Relaxed structures: amorphous Si52Sr30Y18 oxide

A learned potential made each cell by melting and quenching, and set its density. DFT then relaxed only the atoms.

A cell of the glass (O50Si16Sr9Y6), relaxed in r2SCAN:
81
Lattice="10.5777 0 0 0 10.5777 0 0 0 10.5777" pbc="T T T"
O 9.93 2.681 0.343
Sr 3.046 8.493 0.331
Si 8.893 9.103 0.386
O 9.635 0.028 0.495
Sr 7.894 4.455 0.645
Si 4.898 0.898 0.962
O 1.661 3.497 1.062
O 4.231 4.102 1.061
O 4.842 9.895 1.127
O 3.397 1.596 1.162
Si 0.155 3.296 1.663
Si 3.112 3.123 1.751
O 6.719 6.318 1.859
O 8.936 8.611 1.927
O 5.918 1.502 2.166
O 10.034 4.678 2.194
O 1.414 9.178 2.386
Sr 6.324 8.732 2.643
O 10.521 2.322 2.918
O 6.766 3.873 2.868
Sr 0.182 7.017 2.914
Sr 10.045 0.028 3.206
Si 6.315 5.478 3.152
O 2.966 3.017 3.315
Si 6.32 2.412 3.468
O 3.724 10.04 3.619
O 4.826 5.58 3.656
Si 2.311 9.284 3.759
O 7.76 1.935 4.175
O 7.426 5.863 4.339
O 2.358 7.747 4.282
Y 9.534 3.864 4.407
Y 3.339 1.351 4.649
O 5.288 2.381 4.678
O 1.488 10.37 4.782
O 6.846 10.269 4.931
O 5.579 8.059 4.982
O 10.226 5.957 5.106
Y 3.924 6.585 5.3
Si 7.694 0.968 5.58
O 9.269 0.717 5.772
O 0.48 3.262 5.763
O 10.155 8.515 5.929
Si 5.944 9.284 5.93
Si 7.346 5.621 5.963
O 8.011 4.138 6.141
O 2.718 4.935 6.302
Si 9.894 6.987 6.316
O 4.5 10.001 6.449
O 2.818 2.299 6.636
Si 1.813 3.606 6.615
O 5.871 5.691 6.61
O 8.315 6.695 6.74
Y 0.406 10.314 6.756
O 6.922 1.431 6.91
Sr 5.348 3.352 7.112
O 3.403 7.627 7.319
O 6.775 9.065 7.285
Si 3.661 9.209 7.685
O 0.152 6.724 7.752
O 2.28 10.017 7.948
Sr 9.451 3.517 8.012
O 1.259 3.883 8.137
Y 2.453 5.826 8.456
Y 6.561 0.114 8.849
O 0.09 1.132 8.819
Sr 6.344 7.18 8.851
O 3.757 4.02 9.01
O 4.596 9.244 9.001
Sr 2.501 1.881 9.196
O 8.161 1.616 9.44
Si 10.298 6.767 9.392
O 9.21 5.611 9.582
O 6.147 4.752 9.713
O 9.737 8.243 9.843
Si 9.604 1.292 10.031
O 5.251 1.385 10.038
O 4.071 6.336 10.059
O 1.177 6.651 10.091
Si 4.608 4.784 10.174
O 7.417 9.24 10.336

A cell of the glass (O50Si16Sr9Y6), relaxed in r2SCAN:
81
Lattice="10.5777 0 0 0 10.5777 0 0 0 10.5777" pbc="T T T"
O 6.073 0.296 0.247
O 4.389 4.763 0.236
O 9.722 7.891 0.154
Si 0.577 8.611 0.259
Y 3.553 6.938 0.49
Si 1.313 1.01 0.631
O 6.999 8.421 0.611
O 0.387 10.209 0.616
O 9.672 4.672 0.747
Si 0.613 4.04 0.796
O 6.147 2.829 0.992
Y 8.147 6.526 1.011
O 4.378 9.078 0.96
O 0.448 2.368 1.088
Si 5.959 9.487 1.143
O 1.561 7.798 1.271
Si 5.301 4.185 1.449
O 2.402 0.751 1.806
O 6.553 5.172 1.927
O 1.507 4.657 1.993
Sr 8.293 3.293 2.526
O 3.71 6.746 2.555
O 4.477 3.965 2.796
O 6.082 9.823 2.753
Y 3.506 9.885 3.088
Y 1.607 6.524 3.231
Sr 2.295 2.705 3.469
O 7.009 7.498 3.63
O 4.265 1.268 3.814
O 9.997 5.787 3.754
Y 5.262 5.831 3.863
O 6.974 1.909 4.092
O 1.928 8.666 4.133
Si 6.259 8.83 4.09
O 10.049 3.095 4.237
O 4.759 8.552 4.595
Si 5.474 1.896 4.696
Si 10.299 4.585 4.839
O 1.414 4.767 5.01
Sr 9.114 0.838 5.094
O 10.022 9.099 5.083
O 1.205 0.487 5.169
Si 0.997 9.455 5.221
O 5.149 3.356 5.431
O 6.79 5.282 5.421
O 3.649 5.706 5.39
O 7.024 9.602 5.359
Sr 8.59 7.074 5.643
O 5.345 0.953 6.045
Si 2.54 4.87 6.26
O 9.683 4.943 6.25
Si 6.177 4.191 6.405
Si 6.3 10.425 6.644
O 1.61 8.903 6.744
O 2.695 3.351 6.856
Sr 3.974 7.664 6.86
O 7.181 3.126 7.08
O 7.669 0.567 7.282
Sr 1.063 1.467 7.506
O 6.852 7.234 7.502
O 2.351 5.716 7.631
O 9.552 2.416 7.83
O 5.488 4.92 7.769
O 10.029 7.499 7.809
O 5.527 9.627 7.775
Si 8.023 2.073 7.949
Si 0.479 8.715 7.969
O 10.261 10.088 8.127
Sr 10.026 5.155 8.555
Si 6.18 6.281 8.598
Sr 8.124 8.927 8.913
Y 3.379 3.929 8.962
O 4.816 6.971 9.213
O 4.78 2.11 9.387
O 1.439 8.525 9.374
Sr 3.875 10.379 9.434
O 7.496 2.007 9.491
O 7.348 5.896 9.677
O 1.99 1.254 9.759
O 1.387 4.243 9.948
Si 6.085 1.859 10.273

A cell of the glass (O50Si16Sr9Y6), relaxed in r2SCAN:
81
Lattice="10.5777 0 0 0 10.5777 0 0 0 10.5777" pbc="T T T"
O 2.273 4.117 0.05
O 6.62 1.159 0.23
O 5.16 6.73 0.166
O 0.834 9.611 0.256
Si 6.541 5.882 0.386
Si 8.111 0.662 0.71
Sr 9.452 4.622 0.809
Si 2.315 9.226 0.755
O 8.11 9.609 0.75
O 10.353 6.896 0.902
O 2.337 7.598 1.332
Si 2.39 4.091 1.718
Si 0.981 6.857 1.95
O 6.623 5.746 2.007
O 2.823 10.127 2.021
Sr 6.36 2.93 2.1
O 1.311 5.28 2.09
O 8.374 1.215 2.195
O 3.878 4.523 2.221
O 5.179 8.946 2.221
O 1.877 2.747 2.38
Y 4.748 6.696 2.618
Si 4.259 10.145 2.832
O 4.961 1.002 2.913
O 8.746 3.94 2.993
Sr 7.522 9.693 3.308
O 0.683 7.495 3.385
Sr 0.126 1.438 3.517
O 9.981 9.779 3.951
O 8.716 7.558 4.055
Sr 3.62 2.787 4.216
Si 10.207 8.27 4.347
O 6.654 3.118 4.445
O 3.955 9.693 4.428
Si 8.125 3.869 4.459
O 3.376 6.491 4.524
O 6.083 7.349 4.471
Si 7.552 6.909 4.988
O 2.145 1.06 5.103
O 1.402 4.484 5.223
O 7.829 5.332 5.207
O 8.992 2.981 5.528
Si 2.565 5.519 5.535
Si 3.38 0.183 5.637
O 0.093 7.946 5.87
O 7.476 10.148 5.884
O 4.629 1.188 5.993
Y 6.77 1.663 6.105
O 3.762 4.47 6.083
Y 4.443 8.004 6.1
O 7.731 7.54 6.485
O 2.171 6.547 6.817
O 3.073 9.663 6.787
Y 0.153 3.524 6.93
Si 0.566 7.054 7.146
Si 7.379 9.069 7.115
O 6.009 3.715 7.343
Si 4.746 4.722 7.338
O 10.277 5.709 7.355
O 5.073 6.283 7.453
O 5.81 8.994 7.55
O 10.16 1.377 7.698
Sr 7.857 5.473 7.95
O 7.487 1.599 8.19
O 1.753 2.899 8.288
O 8.289 9.148 8.437
Sr 1.602 0.083 8.498
O 0.684 7.919 8.502
Si 9.025 1.892 8.699
O 3.94 4.362 8.741
O 9.206 3.524 8.815
Y 5.837 2.574 9.336
Si 2.861 3.238 9.36
Sr 3.061 6.743 9.455
O 3.774 1.981 9.748
Y 9.577 8.434 10.09
O 3.326 9.166 10.079
Sr 5.856 9.155 10.107
O 9.209 1.245 10.21
O 7.832 6.582 10.23
O 6.575 4.314 10.411

A cell of the glass (O48Si16Sr10Y4), relaxed in r2SCAN:
78
Lattice="10.4612 0 0 0 10.4612 0 0 0 10.4612" pbc="T T T"
Si 2.825 2.359 0.302
Sr 7.721 5.025 0.301
O 6.319 9.992 0.288
Si 3.844 7.179 0.421
O 10.048 0.169 0.644
O 1.507 3.309 0.601
O 5.39 6.703 0.623
O 2.611 0.849 0.834
O 4.216 2.947 0.888
Y 6.115 1.7 1.01
Si 0.329 4.356 1.037
O 3.763 8.673 1.116
O 2.981 6.165 1.4
O 9.51 3.579 1.698
O 8.009 7.158 1.748
O 1.022 7.971 1.733
Y 5.861 8.614 1.978
Si 9.614 0.304 2.177
O 6.944 3.476 2.163
O 0.815 5.26 2.3
Si 1.673 6.621 2.298
Y 2.146 9.881 2.302
O 8.341 1.334 2.36
O 5.372 0.358 2.644
Sr 4.827 4.824 2.618
O 8.992 9.301 2.623
Si 8.393 2.955 2.72
O 0.403 0.572 3.148
Si 8.609 7.794 3.099
O 4.967 7.452 3.686
O 2.222 6.855 3.823
O 9.681 6.981 3.988
O 3.19 0.101 4.103
Si 4.701 0.757 4.075
O 7.353 8.127 4.103
O 4.521 2.418 4.177
O 8.678 3.148 4.268
O 6.628 5.503 4.288
O 3.198 4.53 4.712
Si 6.193 6.996 4.66
Si 2.351 5.886 5.143
O 5.562 0.188 5.283
Sr 0.998 1.303 5.423
Si 4.084 3.332 5.478
O 0.815 5.429 5.491
Si 10.002 6.464 5.515
Y 7.53 4.087 5.837
Sr 3.971 8.867 5.941
O 5.321 3.962 6.223
O 6.005 7.387 6.2
O 8.822 5.774 6.315
O 0.101 7.752 6.35
Sr 7.482 9.655 6.26
O 3.102 2.442 6.433
O 2.984 6.664 6.365
O 9.851 10.29 6.646
O 1.923 9.773 6.819
Si 0.452 9.172 7.124
O 7.79 2.44 7.388
O 0.808 2.558 7.58
Si 2.332 2.946 7.859
Sr 4.797 5.829 7.909
O 2.751 4.448 8.129
O 5.136 9.481 8.295
Sr 1.207 6.184 8.379
Si 6.941 2.724 8.731
O 0.459 8.771 8.702
O 7.8 9.896 8.657
Sr 9.633 1.281 8.841
O 6.398 4.238 8.817
O 5.894 1.428 9.055
O 2.871 2.034 9.132
Si 6.289 10.221 9.12
Sr 2.887 9.806 9.223
O 3.237 7.219 9.407
O 7.851 2.542 10.086
O 10.241 5.282 10.296
Sr 9.345 8.486 10.459

A cell of the glass (O50Si16Sr9Y6), relaxed in r2SCAN:
81
Lattice="10.5777 0 0 0 10.5777 0 0 0 10.5777" pbc="T T T"
Y 0.664 4.827 0.032
O 6.891 5.647 0.047
O 7.606 8.209 0.082
O 1.562 0.413 0.275
O 8.135 3.407 0.675
Si 1.144 9.504 0.707
O 0.157 2.755 0.879
Sr 5.293 9.354 0.911
O 9.33 5.763 1
O 4.577 1.847 1.139
Si 9.206 2.208 1.08
Si 7.922 4.957 1.128
O 2.667 4.186 1.218
O 2.469 8.774 1.371
Y 2.341 1.914 1.704
Y 8.958 8.005 1.806
O 10.515 9.527 1.78
O 4.196 6.137 1.966
Si 2.96 5.229 2.458
O 8.921 1.788 2.592
O 7.296 4.966 2.622
O 1.517 5.957 2.64
O 7.063 8.357 2.85
Si 2.712 9.046 2.976
O 2.518 0.081 3.213
Sr 6.532 2.494 3.213
O 4.229 8.709 3.308
O 6.22 0.183 3.492
O 9.86 6.994 3.487
O 1.709 2.654 3.737
O 3.486 4.606 3.861
Si 0.821 6.833 3.882
O 1.59 8.259 3.859
Sr 10.555 0.326 4.018
Sr 5.662 6.666 4.01
Si 7.065 9.483 4.057
Sr 9.164 4.783 4.298
O 8.577 9.753 4.5
O 4.263 2.271 4.584
Si 2.931 3.223 4.634
Y 4.435 0.021 4.848
O 0.854 5.976 5.234
O 6.186 8.933 5.347
O 7.334 2.88 5.602
O 7.897 6.267 5.756
O 3.11 9.228 5.916
O 2.628 3.61 6.175
O 0.387 9.718 6.347
O 9.757 3.585 6.445
O 5.448 5.817 6.7
Sr 8.757 8.666 6.7
Si 8.255 3.164 6.894
Si 1.851 9.408 6.883
O 4.687 0.677 7.008
Sr 4.995 3.198 7.036
Si 7.032 5.826 7.025
Y 0.914 4.745 7.083
Sr 4.899 8.232 7.435
O 7.474 4.394 7.679
O 2.023 8.039 7.821
O 2.228 0.124 7.873
O 8.382 2.043 8.08
O 7.349 6.959 8.231
Si 3.807 0.382 8.337
O 7.905 10.101 8.458
O 0.162 6.32 8.626
Sr 0.423 1.436 8.911
O 1.068 3.673 8.927
Si 1.302 7.353 9.102
Si 7.805 0.919 9.165
O 3.754 1.776 9.187
O 4.325 9.768 9.238
O 5.146 3.73 9.736
O 5.288 7.341 9.748
O 6.344 1.338 9.791
Si 6.889 7.087 9.811
O 2.331 6.387 9.92
O 0.673 8.54 10.041
Si 5 2.203 10.193
O 8.895 1.102 10.44
Y 4.311 5.552 10.468

A cell of the glass (O50Si16Sr9Y6), relaxed in r2SCAN:
81
Lattice="10.5777 0 0 0 10.5777 0 0 0 10.5777" pbc="T T T"
O 2.446 1.317 0.071
Sr 5.733 7.497 0.283
O 4.809 5.184 0.476
O 8.28 8.932 0.454
Y 6.586 3.765 0.714
O 2.463 3.842 0.884
Si 3.258 5.244 0.851
O 5.513 1.871 0.951
Si 8.903 1.378 1.3
O 7.443 6.058 1.431
O 8.484 2.891 1.521
Sr 1.603 10.148 1.468
Y 9.573 6.835 1.771
O 10.324 1.036 1.939
O 6.082 9.248 1.981
Si 7.68 9.351 1.962
O 7.88 0.397 2.258
O 3.063 5.93 2.344
O 0.477 5.382 2.426
O 1.097 7.853 2.37
Y 5.529 0.779 2.766
O 3.391 0.71 2.894
O 6.285 4.269 2.948
Si 7.141 5.634 3.024
Si 1.577 6.419 2.971
O 8.639 8.558 2.961
Sr 10.228 3.35 3.278
O 6.151 6.804 3.635
O 8.624 5.647 3.686
O 1.306 10.443 4.049
Si 2.388 1.056 4.128
Sr 4.123 4.265 4.191
O 1.852 2.566 4.266
Sr 9.583 10.413 4.327
O 1.641 6.432 4.576
O 5.497 1.655 4.744
O 8.95 2.088 4.923
Si 5.674 7.199 5.14
Sr 2.551 8.607 5.204
O 5.14 8.721 5.333
O 3.167 0.732 5.581
O 4.59 6.144 5.669
Sr 9.942 6.567 5.777
Si 4.545 1.612 6.036
O 7.067 7.156 6.076
O 10.464 8.997 6.301
O 3.989 3.103 6.36
Si 9.135 2.337 6.474
O 10.062 3.631 6.843
O 10.013 0.973 6.976
Sr 1.676 2.379 7.04
O 6.655 4.802 7.289
O 4.984 0.781 7.363
O 7.768 2.387 7.365
Si 7.158 6.363 7.52
O 3.193 8.382 7.486
Si 10.457 10.053 7.505
Y 5.332 9.17 7.552
Sr 4.109 5.084 7.929
O 8.708 6.349 7.881
O 1.44 10.358 8.029
O 1.173 6.043 8.138
Si 7.053 3.532 8.264
O 6.029 7.067 8.462
Si 2.518 9.248 8.655
O 9.469 9.607 8.716
Y 9.977 4.722 8.89
O 3.038 3.084 8.98
O 5.733 3.118 9.046
O 6.784 9.865 9.091
O 7.989 4.082 9.465
O 3.829 9.772 9.455
Y 4.506 1.387 9.632
Si 1.289 6.777 9.568
O 1.515 8.403 9.637
O 0.538 3.079 9.711
Si 8.243 9.984 9.71
Si 2.022 2.811 10.237
O 2.681 6.247 10.273
O 8.594 0.856 10.359
O 10.525 6.383 10.378
